Relaxed surfaces of Ba3MgSn3 (C2/m)

Miller indices refer to the conventional cell with roughly a = 12.7 Å, b = 5.3 Å, c = 16.7 Å, beta = 111.3°. A slab's termination, or an adsorbate's site, needn't be the most stable one. Unless it was free, the lattice is the bulk crystal's, which may come from another functional.

A (20-1) slab with Ba2 beyond the crystal's formula (Ba26Mg8Sn24), relaxed in r2SCAN+rVV10:
58
Lattice="5.2506 0 0 0 30.894 0 0 0 30.4613" pbc="T T F"
Ba 0 21.499 7.815
Sn 2.625 22.414 9.995
Ba 0 25.055 10.033
Ba 2.625 9.32 10.096
Ba 2.625 13.994 10.443
Ba 2.625 18.728 10.351
Ba 0 29.64 10.368
Ba 0 3.543 10.519
Sn 0 7 10.609
Sn 0 16.404 11.148
Sn 2.625 1.109 11.184
Sn 2.625 27.212 11.152
Sn 0 11.624 11.346
Mg 0 21.588 11.486
Mg 2.625 6.136 11.756
Mg 2.625 24.457 12.439
Mg 0 8.998 12.738
Sn 0 18.872 12.835
Sn 2.625 29.598 12.934
Sn 0 14.096 13.025
Sn 2.625 3.412 13.053
Sn 0 23.654 13.651
Ba 0 27.255 13.707
Ba 0 1.049 13.823
Ba 2.625 16.488 13.763
Ba 2.625 11.771 13.864
Ba 2.625 21.144 13.947
Sn 2.625 8.163 14.095
Ba 0 5.718 14.19
Ba 2.625 24.849 16.271
Sn 0 22.405 16.366
Ba 0 9.423 16.514
Ba 0 18.796 16.597
Ba 2.625 29.519 16.639
Ba 0 14.08 16.698
Ba 2.625 3.312 16.755
Sn 2.625 6.914 16.81
Sn 2.625 16.472 17.436
Sn 0 27.155 17.408
Sn 0 0.969 17.527
Sn 2.625 11.695 17.626
Mg 2.625 21.57 17.724
Mg 0 6.111 18.023
Mg 0 24.431 18.705
Mg 2.625 8.979 18.976
Sn 2.625 18.943 19.115
Sn 0 3.355 19.309
Sn 2.625 14.163 19.314
Sn 0 29.459 19.277
Sn 2.625 23.567 19.852
Ba 2.625 27.024 19.943
Ba 0 16.574 20.019
Ba 2.625 0.928 20.093
Ba 0 11.84 20.111
Ba 2.625 5.513 20.428
Ba 0 21.247 20.365
Sn 0 8.154 20.466
Ba 2.625 9.069 22.646

A (20-1) slab with Ba3MgSn beyond the crystal's formula (Ba24Mg8Sn22), relaxed in r2SCAN+rVV10:
54
Lattice="10.5012 0 0 2.6253 15.447 0 0 0 26.0579" pbc="T T F"
Ba 2.618 9.469 7.887
Ba 7.883 9.45 7.9
Ba 5.232 3.683 8.28
Ba 10.512 3.667 8.275
Sn 5.243 7.126 8.337
Sn 10.507 7.1 8.316
Ba 2.671 14.043 8.275
Ba 7.829 14.047 8.287
Sn 2.623 1.126 8.92
Sn 10.498 11.721 9.049
Sn 5.25 11.764 9.107
Mg 2.618 6.203 9.417
Mg 7.881 6.202 9.438
Mg 10.501 9.123 10.437
Mg 5.252 9.15 10.461
Sn 7.875 3.519 10.629
Sn 2.621 3.488 10.741
Sn 10.503 14.198 10.684
Sn 5.247 14.243 10.807
Ba 10.413 1.137 11.545
Ba 5.335 1.163 11.559
Ba 2.596 11.947 11.643
Sn 2.627 8.337 11.723
Sn 7.878 8.383 11.748
Ba 7.904 11.953 11.669
Ba 5.275 5.786 11.873
Ba 10.479 5.779 11.875
Ba 5.273 9.603 14.183
Ba 10.476 9.595 14.185
Sn 2.624 7.044 14.335
Sn 7.874 6.999 14.309
Ba 2.654 3.434 14.415
Ba 7.848 3.429 14.389
Ba 5.339 14.245 14.513
Ba 10.417 14.219 14.499
Sn 10.505 1.139 15.251
Sn 2.63 11.894 15.317
Sn 5.249 1.183 15.374
Sn 7.877 11.863 15.429
Mg 10.5 6.232 15.596
Mg 5.251 6.259 15.621
Mg 2.633 9.179 16.641
Mg 7.871 9.179 16.619
Sn 10.502 3.618 16.951
Sn 5.254 3.66 17.009
Sn 2.628 14.256 17.138
Sn 5.245 8.281 17.742
Sn 10.509 8.255 17.721
Ba 2.58 1.339 17.783
Ba 7.923 1.334 17.771
Ba 5.24 11.715 17.783
Ba 10.52 11.699 17.778
Ba 2.633 5.913 18.171
Ba 7.869 5.931 18.158

A (20-1) slab with Ba2 beyond the crystal's formula (Ba14Mg4Sn12), relaxed in r2SCAN+rVV10:
30
Lattice="5.2506 0 0 2.6253 15.447 0 0 0 30.4613" pbc="T T F"
Ba 2.625 6.137 7.946
Ba 2.625 9.627 10.095
Sn 5.251 7.017 10.168
Ba 5.251 3.369 10.432
Ba 2.625 14.148 10.424
Sn 2.625 1.054 11.187
Sn 5.251 11.74 11.271
Mg 2.625 6.203 11.642
Mg 5.251 8.994 12.56
Sn 2.625 3.467 12.95
Sn 5.251 14.147 13.016
Ba 5.251 1.071 13.792
Ba 2.625 11.824 13.8
Sn 2.625 8.23 13.873
Ba 5.251 5.71 14.087
Ba 5.251 9.411 16.374
Sn 2.625 6.89 16.588
Ba 2.625 3.296 16.661
Ba 5.251 14.049 16.669
Sn 5.251 0.973 17.445
Sn 2.625 11.654 17.511
Mg 5.251 6.126 17.902
Mg 2.625 8.918 18.819
Sn 5.251 3.381 19.19
Sn 2.625 14.067 19.274
Ba 2.625 0.973 20.037
Ba 5.251 11.752 20.029
Sn 5.251 8.103 20.293
Ba 2.625 5.494 20.366
Ba 2.625 8.983 22.516
